Relaxed structures from a DFT study of these cases:
- the reaction H2 → H* + H* (with one H going to the surface's N) on bare cubic TaN(100), distorted
- the reaction H2 → H* + H* (on the surface's metal atoms) on bare cubic TaN(100), distorted
- H2 adsorbed on bare cubic TaN(100), distorted

They can include metastable forms and reference structures, such as a clean host or a free molecule. Learned potentials proposed many of the starting structures, and made any amorphous part.

A slab (H2N48Ta48), relaxed in r2SCAN+rVV10 with the first 32 atoms held:
98
Lattice="12.4087 0 0 0 12.4087 0 0 0 20" pbc="T T F"
N 0 0 6
N 3.102 0 6
N 6.204 0 6
N 9.306 0 6
Ta 1.551 1.551 6
Ta 4.653 1.551 6
Ta 7.755 1.551 6
Ta 10.858 1.551 6
N 0 3.102 6
N 3.102 3.102 6
N 6.204 3.102 6
N 9.306 3.102 6
Ta 1.551 4.653 6
Ta 4.653 4.653 6
Ta 7.755 4.653 6
Ta 10.858 4.653 6
N 0 6.204 6
N 3.102 6.204 6
N 6.204 6.204 6
N 9.306 6.204 6
Ta 1.551 7.755 6
Ta 4.653 7.755 6
Ta 7.755 7.755 6
Ta 10.858 7.755 6
N 0 9.306 6
N 3.102 9.306 6
N 6.204 9.306 6
N 9.306 9.306 6
Ta 1.551 10.858 6
Ta 4.653 10.858 6
Ta 7.755 10.858 6
Ta 10.858 10.858 6
N 4.666 1.36 8.146
N 10.861 1.351 8.12
N 1.538 1.738 8.066
N 7.807 1.714 8.106
Ta 3.28 3.07 8.116
Ta 9.499 3.09 8.136
N 1.582 4.454 8.113
N 7.818 4.472 8.106
N 10.826 4.85 8.122
Ta 2.928 6.187 8.145
N 4.643 7.551 8.137
N 10.847 7.563 8.14
N 1.608 7.92 8.108
N 7.793 7.934 8.106
Ta 3.301 9.3 8.123
Ta 9.51 9.302 8.112
N 1.622 10.689 8.107
N 7.804 10.666 8.107
N 4.638 11.046 8.132
N 10.851 11.037 8.143
Ta 2.936 0.027 8.171
Ta 6.132 3.095 8.212
Ta 12.286 3.103 8.231
N 4.629 4.813 8.154
Ta 0.132 6.199 8.221
Ta 6.34 6.186 8.209
Ta 9.119 6.207 8.155
Ta 6.117 9.299 8.215
Ta 12.339 9.303 8.208
Ta 0.149 12.397 8.243
Ta 6.35 12.402 8.212
Ta 9.13 12.396 8.154
Ta 1.518 1.498 10.218
Ta 7.665 1.608 10.222
Ta 10.963 1.63 10.219
Ta 4.824 1.65 10.25
Ta 7.657 4.576 10.221
Ta 10.959 4.577 10.219
Ta 1.464 4.688 10.206
Ta 1.449 7.789 10.22
Ta 4.775 7.838 10.232
Ta 7.66 7.775 10.211
Ta 10.997 7.841 10.243
Ta 10.998 10.743 10.247
Ta 1.448 10.773 10.221
Ta 4.778 10.751 10.233
Ta 7.665 10.815 10.211
Ta 4.808 4.527 10.255
N 3.088 6.202 10.337
N 9.289 6.198 10.329
N 3.119 12.368 10.347
N 9.297 12.398 10.326
N 3.14 3.101 10.364
N 9.337 3.096 10.428
N 3.124 9.29 10.402
N 9.338 9.293 10.388
N 6.175 6.189 10.573
N 12.368 6.204 10.617
N 6.186 12.398 10.576
N 12.364 12.384 10.576
N 0.067 3.104 10.677
N 6.254 9.294 10.819
N 6.25 3.092 10.944
N 0.035 9.292 10.916
H 2.007 1.164 12.317
H 1.39 1.611 12.402

A slab (H2N48Ta48), relaxed in r2SCAN+rVV10 with the first 32 atoms held:
98
Lattice="12.4087 0 0 0 12.4087 0 0 0 20" pbc="T T F"
N 0 0 6
N 3.102 0 6
N 6.204 0 6
N 9.306 0 6
Ta 1.551 1.551 6
Ta 4.653 1.551 6
Ta 7.755 1.551 6
Ta 10.858 1.551 6
N 0 3.102 6
N 3.102 3.102 6
N 6.204 3.102 6
N 9.306 3.102 6
Ta 1.551 4.653 6
Ta 4.653 4.653 6
Ta 7.755 4.653 6
Ta 10.858 4.653 6
N 0 6.204 6
N 3.102 6.204 6
N 6.204 6.204 6
N 9.306 6.204 6
Ta 1.551 7.755 6
Ta 4.653 7.755 6
Ta 7.755 7.755 6
Ta 10.858 7.755 6
N 0 9.306 6
N 3.102 9.306 6
N 6.204 9.306 6
N 9.306 9.306 6
Ta 1.551 10.858 6
Ta 4.653 10.858 6
Ta 7.755 10.858 6
Ta 10.858 10.858 6
N 4.601 1.368 8.102
N 10.846 1.381 8.144
N 1.599 1.741 8.101
N 7.762 1.719 8.149
Ta 9.443 3.104 8.115
N 1.592 4.466 8.097
N 7.756 4.483 8.141
N 10.848 4.824 8.145
N 4.623 4.853 8.077
Ta 9.161 6.199 8.116
N 4.604 7.565 8.104
N 10.842 7.586 8.143
N 1.602 7.942 8.105
N 7.775 7.932 8.137
Ta 9.451 9.314 8.114
N 1.599 10.669 8.102
N 7.76 10.685 8.144
N 4.606 11.045 8.101
N 10.854 11.032 8.146
Ta 9.165 12.405 8.112
Ta 0.149 0.001 8.192
Ta 2.884 0.001 8.16
Ta 6.29 -0.001 8.231
Ta 3.318 3.113 8.17
Ta 6.05 3.104 8.21
Ta 12.318 3.102 8.23
Ta 0.149 6.206 8.192
Ta 2.887 6.2 8.168
Ta 6.295 6.207 8.232
Ta 3.321 9.306 8.161
Ta 6.056 9.302 8.192
Ta 12.323 9.307 8.227
Ta 7.628 1.426 10.247
Ta 4.776 1.45 10.222
Ta 1.429 1.629 10.221
Ta 10.982 1.667 10.241
Ta 10.979 4.538 10.24
Ta 1.418 4.577 10.219
Ta 4.749 4.703 10.233
Ta 7.629 4.774 10.245
Ta 7.635 7.642 10.236
Ta 4.779 7.671 10.224
Ta 1.427 7.84 10.224
Ta 10.985 7.877 10.241
Ta 10.986 10.743 10.244
Ta 1.432 10.78 10.222
Ta 4.773 10.931 10.22
Ta 7.631 10.969 10.241
N 9.316 3.1 10.347
N 9.297 6.203 10.35
N 9.318 9.311 10.349
N 9.298 12.407 10.349
N 3.125 3.093 10.369
N 3.062 6.213 10.359
N 3.137 9.306 10.36
N 3.066 12.405 10.365
N 12.376 0.002 10.544
N 6.25 3.087 10.535
N 12.373 6.207 10.54
N 6.238 9.303 10.542
N 0.022 3.103 10.916
N 6.195 6.216 10.913
N 0.024 9.311 10.926
N 6.183 12.4 10.928
H 4.265 4.242 12.372
H 4.786 4.789 12.481

A slab (H2N48Ta48), relaxed in r2SCAN+rVV10 with the first 32 atoms held:
98
Lattice="12.4087 0 0 0 12.4087 0 0 0 20" pbc="T T F"
N 0 0 6
N 3.102 0 6
N 6.204 0 6
N 9.306 0 6
Ta 1.551 1.551 6
Ta 4.653 1.551 6
Ta 7.755 1.551 6
Ta 10.858 1.551 6
N 0 3.102 6
N 3.102 3.102 6
N 6.204 3.102 6
N 9.306 3.102 6
Ta 1.551 4.653 6
Ta 4.653 4.653 6
Ta 7.755 4.653 6
Ta 10.858 4.653 6
N 0 6.204 6
N 3.102 6.204 6
N 6.204 6.204 6
N 9.306 6.204 6
Ta 1.551 7.755 6
Ta 4.653 7.755 6
Ta 7.755 7.755 6
Ta 10.858 7.755 6
N 0 9.306 6
N 3.102 9.306 6
N 6.204 9.306 6
N 9.306 9.306 6
Ta 1.551 10.858 6
Ta 4.653 10.858 6
Ta 7.755 10.858 6
Ta 10.858 10.858 6
Ta 9.164 0.002 8.114
N 4.607 1.363 8.102
N 10.849 1.38 8.145
N 1.596 1.74 8.102
N 7.762 1.723 8.146
Ta 9.447 3.101 8.115
N 1.598 4.464 8.102
N 7.765 4.482 8.146
N 4.605 4.842 8.102
N 10.847 4.824 8.145
Ta 9.164 6.204 8.114
N 4.607 7.567 8.102
N 10.848 7.584 8.145
N 1.597 7.944 8.102
N 7.763 7.927 8.143
Ta 9.448 9.306 8.114
N 1.598 10.669 8.102
N 7.765 10.687 8.144
N 4.605 11.047 8.102
N 10.847 11.029 8.145
Ta 0.148 0 8.194
Ta 2.885 0.001 8.161
Ta 6.292 0 8.23
Ta 3.319 3.102 8.161
Ta 6.055 3.103 8.194
Ta 12.32 3.102 8.231
Ta 0.148 6.204 8.194
Ta 2.885 6.205 8.161
Ta 6.292 6.203 8.229
Ta 3.319 9.306 8.161
Ta 6.054 9.307 8.195
Ta 12.32 9.307 8.231
Ta 7.628 1.435 10.243
Ta 4.772 1.472 10.222
Ta 1.432 1.629 10.221
Ta 10.983 1.667 10.242
Ta 10.983 4.537 10.242
Ta 1.431 4.577 10.221
Ta 4.771 4.731 10.221
Ta 7.627 4.768 10.244
Ta 7.629 7.636 10.239
Ta 4.773 7.676 10.222
Ta 1.432 7.834 10.221
Ta 10.986 7.873 10.244
Ta 10.985 10.742 10.243
Ta 1.432 10.781 10.221
Ta 4.772 10.936 10.222
Ta 7.629 10.976 10.241
N 9.296 0.001 10.348
N 9.315 3.102 10.349
N 9.295 6.203 10.349
N 9.316 9.306 10.348
N 3.066 0 10.364
N 3.136 3.102 10.364
N 3.066 6.204 10.365
N 3.137 9.307 10.364
N 12.375 0 10.544
N 6.236 3.102 10.545
N 12.375 6.205 10.544
N 6.237 9.307 10.543
N 6.178 0 10.917
N 0.026 3.102 10.914
N 6.178 6.203 10.919
N 0.026 9.307 10.917
H 7.588 8.888 13.244
H 7.929 8.613 13.846

A slab (H2N48Ta48), relaxed in r2SCAN+rVV10 with the first 32 atoms held:
98
Lattice="12.4087 0 0 0 12.4087 0 0 0 20" pbc="T T F"
N 0 0 6
N 3.102 0 6
N 6.204 0 6
N 9.306 0 6
Ta 1.551 1.551 6
Ta 4.653 1.551 6
Ta 7.755 1.551 6
Ta 10.858 1.551 6
N 0 3.102 6
N 3.102 3.102 6
N 6.204 3.102 6
N 9.306 3.102 6
Ta 1.551 4.653 6
Ta 4.653 4.653 6
Ta 7.755 4.653 6
Ta 10.858 4.653 6
N 0 6.204 6
N 3.102 6.204 6
N 6.204 6.204 6
N 9.306 6.204 6
Ta 1.551 7.755 6
Ta 4.653 7.755 6
Ta 7.755 7.755 6
Ta 10.858 7.755 6
N 0 9.306 6
N 3.102 9.306 6
N 6.204 9.306 6
N 9.306 9.306 6
Ta 1.551 10.858 6
Ta 4.653 10.858 6
Ta 7.755 10.858 6
Ta 10.858 10.858 6
N 4.596 1.364 8.101
N 10.849 1.378 8.146
N 1.608 1.743 8.105
N 7.771 1.717 8.141
Ta 9.458 3.103 8.113
N 1.598 4.474 8.107
N 7.757 4.468 8.107
N 10.858 4.823 8.143
N 4.649 4.853 8.103
Ta 9.166 6.191 8.13
N 4.643 7.55 8.108
N 10.845 7.584 8.144
N 1.605 7.934 8.105
N 7.779 7.931 8.137
Ta 9.462 9.315 8.112
N 1.605 10.665 8.105
N 7.765 10.684 8.148
N 4.602 11.037 8.103
N 10.857 11.034 8.143
Ta 9.162 12.402 8.118
Ta 0.149 0.002 8.192
Ta 2.883 0 8.157
Ta 3.317 3.119 8.157
Ta 6.06 3.095 8.209
Ta 12.328 3.1 8.229
Ta 0.152 6.206 8.191
Ta 2.905 6.202 8.158
Ta 3.319 9.288 8.153
Ta 6.066 9.305 8.205
Ta 12.328 9.306 8.226
Ta 6.288 12.405 8.226
Ta 6.337 6.2 8.26
Ta 7.629 1.427 10.241
Ta 4.773 1.471 10.222
Ta 1.441 1.633 10.223
Ta 10.994 1.664 10.246
Ta 11.005 4.534 10.244
Ta 1.44 4.571 10.222
Ta 4.74 4.655 10.205
Ta 7.675 4.754 10.237
Ta 7.654 7.671 10.224
Ta 1.432 7.832 10.221
Ta 4.742 7.762 10.208
Ta 10.99 7.87 10.243
Ta 10.99 10.742 10.241
Ta 1.44 10.773 10.224
Ta 4.777 10.93 10.224
Ta 7.634 10.97 10.245
N 9.326 3.1 10.346
N 3.072 6.204 10.349
N 9.323 6.222 10.349
N 9.302 12.407 10.349
N 3.144 3.089 10.395
N 3.14 9.318 10.391
N 9.321 9.31 10.351
N 3.073 12.405 10.355
N 12.388 6.203 10.541
N 12.385 12.407 10.541
N 6.242 3.089 10.552
N 6.246 9.313 10.582
N 6.125 6.219 10.721
N 0.029 3.099 10.932
N 0.028 9.307 10.925
N 6.18 12.407 10.923
H 8.194 4.598 12.392
H 7.501 4.915 12.453
